Relaxed structures from a DFT study of interstitial O in a stack of amorphous HfO2 between Pt(111) electrodes

They can include metastable forms and reference structures, such as a clean host or a free molecule. Learned potentials proposed many of the starting structures, and made any amorphous part.

A periodic cell (Hf46O93Pt75), relaxed in r2SCAN:
214
Lattice="10.0476 0 0 0.3865 10.0402 0 -0.5314 -0.224 28.2501" pbc="T T T"
Pt 9.216 0.068 0.033
Pt 8.899 7.473 0.05
Pt 6.952 9.435 0.042
Pt 1.751 0.718 0.134
Pt 6.112 6.635 0.082
Pt 4.154 8.763 0.123
Pt 2.456 3.478 0.218
Pt 0.768 5.517 0.181
Pt 3.348 6.118 0.197
Pt 6.075 1.044 2.093
Pt 6.901 3.691 2.093
Pt 3.398 0.344 2.345
Pt 8.772 1.619 2.287
Pt 4.152 3.035 2.338
Pt 7.72 6.311 2.297
Pt 5.753 8.298 2.279
Pt 8.425 8.994 2.322
Pt 9.603 4.3 2.363
Pt 4.954 5.643 2.357
Pt 3.028 7.716 2.428
Pt 1.073 9.659 2.437
Pt 1.398 2.299 2.462
Pt 2.235 5.008 2.529
Pt 0.356 7.019 2.465
Pt 5.792 2.49 4.415
Pt 7.684 0.472 4.519
Pt 8.462 3.165 4.537
Pt 6.584 5.149 4.496
Pt 5.399 9.854 4.463
Pt 3.057 1.877 4.612
Pt 4.628 7.195 4.634
Pt 7.328 7.814 4.573
Pt 0.326 1.22 4.703
Pt 1.089 3.913 4.723
Pt 3.842 4.548 4.661
Pt 9.264 5.864 4.671
Pt 10.019 8.566 4.689
Pt 2.666 9.232 4.686
Pt 1.898 6.582 4.784
Pt 4.704 1.31 6.695
Pt 7.407 2.003 6.742
Pt 5.494 3.988 6.713
Pt 6.215 6.684 6.835
Pt 7.018 9.378 6.776
Pt 1.952 0.726 6.911
Pt 2.715 3.419 6.873
Pt 8.153 4.726 6.854
Pt 8.915 7.428 6.922
Pt 4.286 8.74 6.863
Pt 9.311 0.052 6.955
Pt 0.008 2.761 6.979
Pt 3.511 6.088 6.951
Pt 0.777 5.42 7.093
Pt 1.528 8.104 7.107
Pt 4.368 2.809 8.943
Pt 3.617 0.255 9.124
Pt 6.284 0.86 9.076
Pt 7.066 3.475 9.077
Pt 5.2 5.474 9.066
Pt 5.915 8.282 9.135
Pt 1.676 2.299 9.189
Pt 2.396 4.967 9.232
Pt 7.789 6.295 9.177
Pt 3.199 7.673 9.22
Pt 8.925 1.544 9.268
Pt 9.68 4.202 9.34
Pt 0.377 6.95 9.401
Pt 8.555 8.948 9.36
Pt 1.263 9.726 9.354
O 5.315 4.693 11.074
O 2.853 5.026 11.239
O 3.256 7.811 11.284
O 0.973 0.112 11.43
O 9.288 4.27 11.377
Hf 3.875 3.108 11.514
O 9.999 6.803 11.503
Hf 4.862 6.658 11.64
Hf 9.002 0.781 11.874
O 3.761 0.984 11.931
Hf 7.204 4.068 11.859
Hf 7.956 7.926 12.136
Hf 1.408 8.157 12.063
O 5.861 8.342 12.066
O 7.173 -0.05 12.186
Hf 1.008 4.885 12.243
O 7.009 6.072 12.324
O 7.998 2.352 12.577
O 2.19 3.104 12.637
O 5.473 2.909 12.732
O 9.663 8.951 12.973
Hf 5.292 0.152 13.121
Hf 2.1 1.112 13.331
O 0.145 1.629 13.315
O 1.857 6.488 13.285
O 4.663 6.391 13.602
O 2.233 9.036 13.708
O 7.274 4.197 14.036
O 0.117 4.42 14.006
O 7.775 7.683 14.145
O 3.978 1.518 14.351
Hf 8.856 2.752 14.456
O 4.679 9.067 14.53
Hf 6.537 6.064 14.646
Hf 3.258 7.465 14.64
O 6.429 0.847 14.715
Hf 5.6 2.811 14.842
Hf 9.394 8.78 15.151
O 8.94 0.866 15.391
O 1.855 1.153 15.387
O 0.331 7.091 15.457
O 5.075 4.537 15.584
Hf 0.834 5.273 15.767
O 2.748 5.76 15.827
Hf 3.615 0.255 16.121
O 7.355 2.83 16.143
O 9.86 3.312 16.206
O 5.43 6.965 16.17
O 7.765 5.937 16.284
O 3.153 8.355 16.466
O 7.976 8.816 16.54
O 4.947 1.786 16.664
Hf 7.036 0.762 16.83
O 0.549 9.276 16.781
Hf 0.426 1.327 16.922
Hf 4.274 5.57 17.259
Hf 8.288 4.348 17.412
O 2.142 0.437 17.75
O 0.263 5.2 17.72
Hf 6.829 7.535 17.675
O 5.854 9.451 17.692
O 8.741 1.114 17.944
Hf 1.812 8.36 18.014
O 3.278 3.938 18.101
O 6.037 4.347 18.073
Hf 4.834 2.705 18.514
O 0.918 2.631 18.636
O 2.603 6.402 18.576
O 6.576 1.553 18.841
O 5.162 6.733 18.791
O 7.859 6.051 18.871
O 8.305 3.605 19.216
O 4.081 1.043 19.305
Hf 1.467 4.568 19.362
O 0.427 7.879 19.524
O 7.518 8.434 19.47
Hf 2.135 1.292 19.685
O 2.872 8.819 19.696
Hf 5.818 -0.066 19.916
Hf 8.631 1.716 19.93
O 0.292 0.415 19.966
Hf 6.652 4.626 20.123
Hf 3.782 7.024 20.314
O 4.982 3.502 20.385
Hf 8.857 7.119 20.41
O 0.004 5.238 20.652
O 2.369 3.008 20.758
O 7.461 0.582 21.079
O 2.595 5.485 21.054
O 5.211 8.421 21.161
Hf 1.342 8.952 21.212
O 7.366 3.168 21.388
O 5.125 5.753 21.393
O -0.307 2.413 21.547
O 7.704 5.729 21.531
O 2.362 0.508 21.65
O 5.07 0.917 21.603
Hf 3.824 3.937 22.078
O 0.17 7.555 22.084
O 2.837 7.813 22.152
O 7.867 8.178 22.246
Hf 9.02 4.198 22.327
Hf 6.281 7.006 22.479
Hf 6.595 1.717 22.732
Hf 4.326 9.656 22.674
O 0.205 -0.02 22.809
Hf 1.195 1.898 22.793
O 1.016 4.041 22.862
Hf 1.518 6.035 22.923
O 5.498 3.452 23.332
O 3.033 2.535 23.414
Hf 9.247 8.794 23.643
O 3.18 5.138 23.715
O 9.514 5.665 23.708
O 7.828 0.532 23.902
O 8.07 3.122 23.915
O 5.371 8.206 23.905
O 5.123 0.782 23.993
O 6.576 5.91 24.098
O 3.036 9.845 24.331
O 1.039 7.48 24.587
O 0.662 2.245 24.745
Hf 2.56 3.549 25.146
Hf 6.255 4.156 25.154
O 8.392 7.672 25.193
Hf 8.801 1.711 25.304
O -0.376 -0.166 25.466
Hf 6.424 7.518 25.524
Hf 4.247 0.29 25.657
Hf 9.641 5.999 25.654
Hf 1.765 8.954 25.663
O 1.259 4.914 25.757
O 4.415 3.8 26.006
O 6.918 2.288 26.051
O 8.078 4.801 26.14
O 2.989 1.682 26.327
O 6.344 9.398 26.285
O 5.601 5.979 26.377
O 3.696 8.584 26.357
Pt 6.737 1.964 28.061
Pt 4.655 3.839 28.144
Pt 3.891 1.3 28.233
Pt 9.431 2.452 28.211
Pt 7.698 4.572 28.183
Pt 0.936 7.889 28.152

A periodic cell (Hf46O92Pt75), relaxed in r2SCAN:
213
Lattice="10.0476 0 0 0.3865 10.0402 0 -0.5314 -0.224 28.2501" pbc="T T T"
Pt 5.229 3.827 0.023
Pt 0.824 5.299 0.05
Pt 6.96 9.342 0.041
Pt 9.689 9.979 0.021
Pt 4.446 1.234 0.069
Pt 3.386 5.886 0.11
Pt 6.134 6.458 0.068
Pt 8.928 7.351 0.058
Pt 6.137 0.873 2.243
Pt 6.93 3.556 2.213
Pt 5.766 8.166 2.229
Pt 3.402 0.108 2.316
Pt 8.856 1.509 2.264
Pt 1.478 2.141 2.335
Pt 4.161 2.831 2.334
Pt 9.644 4.164 2.305
Pt 7.722 6.188 2.29
Pt 8.459 8.882 2.304
Pt 2.277 4.809 2.402
Pt 4.968 5.495 2.36
Pt 0.374 6.84 2.405
Pt 3.048 7.517 2.351
Pt 1.115 9.501 2.365
Pt 7.71 0.365 4.528
Pt 5.788 2.377 4.484
Pt 8.478 3.064 4.528
Pt 6.577 5.056 4.526
Pt 5.39 9.715 4.472
Pt 0.336 1.088 4.613
Pt 3.047 1.732 4.559
Pt 1.105 3.79 4.623
Pt 3.83 4.426 4.615
Pt 9.255 5.745 4.635
Pt 4.611 7.077 4.591
Pt 7.325 7.717 4.556
Pt 2.632 9.079 4.64
Pt 1.88 6.449 4.718
Pt 10.006 8.425 4.655
Pt 4.661 1.228 6.695
Pt 5.443 3.914 6.729
Pt 1.917 0.631 6.845
Pt 7.375 1.932 6.751
Pt 2.681 3.32 6.814
Pt 8.115 4.643 6.848
Pt 6.175 6.607 6.82
Pt 4.255 8.642 6.815
Pt 6.99 9.299 6.772
Pt 9.28 -0.029 6.903
Pt -0.021 2.673 6.896
Pt 3.473 5.993 6.91
Pt 8.881 7.337 6.903
Pt 0.74 5.329 7.026
Pt 1.495 8.01 7.061
Pt 4.297 2.754 8.953
Pt 3.564 0.197 9.068
Pt 6.23 0.806 9.066
Pt 1.598 2.229 9.114
Pt 7.008 3.422 9.095
Pt 5.149 5.419 9.068
Pt 5.862 8.218 9.115
Pt 8.88 1.498 9.229
Pt 2.334 4.898 9.16
Pt 7.744 6.241 9.154
Pt 3.145 7.614 9.179
Pt 9.627 4.171 9.291
Pt 8.502 8.9 9.329
Pt 1.198 9.659 9.297
Pt 0.337 6.916 9.365
O 5.264 4.719 11.103
O 2.749 4.942 11.15
O 3.229 7.768 11.241
O 9.277 4.263 11.331
O 0.925 0.081 11.35
Hf 3.853 3.103 11.533
O 9.989 6.805 11.492
Hf 4.892 6.716 11.619
Hf 9.008 0.803 11.866
Hf 7.181 4.082 11.856
O 3.736 0.998 11.965
Hf 1.399 8.161 12.054
O 5.862 8.393 12.071
O 7.179 -0.011 12.18
Hf 0.975 4.901 12.229
Hf 7.953 7.961 12.151
O 7.017 6.102 12.289
O 8.016 2.388 12.571
O 5.479 2.894 12.723
O 2.205 3.13 12.703
O 9.66 8.967 12.975
Hf 5.298 0.206 13.136
O 0.154 1.628 13.31
O 1.857 6.488 13.272
Hf 2.119 1.141 13.405
O 4.658 6.438 13.576
O 2.238 9.053 13.679
O 7.252 4.231 14.027
O 0.082 4.44 13.99
O 7.741 7.73 14.149
O 4.001 1.546 14.386
Hf 8.849 2.771 14.455
O 4.68 9.102 14.532
Hf 6.505 6.096 14.648
Hf 3.259 7.502 14.64
O 6.445 0.895 14.725
Hf 5.594 2.86 14.855
Hf 9.375 8.814 15.168
O 8.944 0.903 15.402
O 1.874 1.174 15.422
O 0.3 7.114 15.42
O 5.067 4.595 15.574
Hf 0.834 5.304 15.738
O 2.74 5.796 15.818
O 7.365 2.888 16.146
Hf 3.7 0.237 16.185
O 9.871 3.346 16.196
O 5.389 7.01 16.153
O 7.72 6.011 16.291
O 3.132 8.385 16.469
O 7.971 8.87 16.573
O 4.958 1.881 16.673
Hf 7.037 0.824 16.841
O 0.545 9.303 16.781
Hf 0.438 1.365 16.927
Hf 4.243 5.628 17.276
Hf 8.3 4.424 17.389
O 5.751 9.524 17.533
O 0.248 5.255 17.689
Hf 6.774 7.601 17.663
O 2.145 0.464 17.781
O 8.749 1.152 17.955
Hf 1.799 8.408 18.036
O 3.262 3.987 18.113
O 5.998 4.436 18.077
Hf 4.834 2.769 18.518
O 2.569 6.463 18.575
O 0.892 2.668 18.654
O 6.561 1.575 18.834
O 5.106 6.841 18.779
O 7.833 6.136 18.874
O 8.26 3.652 19.165
O 4.085 1.105 19.346
Hf 1.457 4.637 19.376
O 0.392 7.961 19.54
O 7.431 8.516 19.472
Hf 2.122 1.328 19.7
O 2.827 8.879 19.743
Hf 8.656 1.8 19.92
Hf 5.785 0.028 20.015
O 0.278 0.483 20.018
Hf 6.657 4.719 20.121
O 5.007 3.565 20.387
Hf 3.753 7.107 20.351
Hf 8.828 7.212 20.415
O -0.063 5.276 20.598
O 2.345 3.07 20.755
O 2.59 5.549 21.027
O 7.466 0.69 21.086
O 5.139 8.544 21.205
Hf 1.312 8.998 21.273
O 7.427 3.275 21.369
O 5.134 5.857 21.364
O 7.68 5.837 21.548
O -0.289 2.513 21.578
O 2.354 0.566 21.678
O 5.081 1.017 21.69
Hf 3.804 4.045 22.01
O 0.14 7.587 22.115
O 2.766 7.85 22.248
Hf 9.056 4.336 22.314
O 7.859 8.312 22.259
Hf 6.262 7.162 22.455
Hf 6.675 1.837 22.705
O 0.164 0.063 22.829
Hf 1.198 1.942 22.782
Hf 3.917 -0.181 22.868
O 1.03 4.193 22.931
O 5.528 3.558 23.228
Hf 1.492 6.227 23.195
O 3.03 2.647 23.354
O 3.261 5.239 23.707
O 9.375 5.812 23.723
O 5.25 8.304 23.833
Hf 9.212 8.877 23.756
O 7.865 0.665 23.946
O 8.031 3.242 23.935
O 5.209 0.917 24.072
O 6.396 6.056 24.114
O 2.582 0.138 24.421
O 0.901 7.752 24.623
O 0.711 2.421 24.769
Hf 2.42 3.791 24.966
Hf 6.245 4.271 25.019
O 8.134 7.757 25.238
Hf 8.886 1.816 25.343
O 1.265 5.355 25.387
O -0.339 -0.03 25.524
Hf 5.934 7.616 25.578
O 4.371 3.325 25.732
Hf 9.434 6.167 25.667
Hf 1.962 9.117 25.698
Hf 5.067 1.309 25.946
O 6.848 2.227 26.059
O 8.05 4.736 26.109
O 3.782 8.17 26.171
O 6.26 9.5 26.306
O 5.486 5.808 26.35
Pt 9.537 2.357 28.102
Pt 2.06 3.037 28.129
Pt 1.337 0.366 28.206
Pt 6.873 1.852 28.227
Pt 7.743 4.483 28.184
Pt 0.967 7.719 28.193
Pt 3.65 8.313 28.207
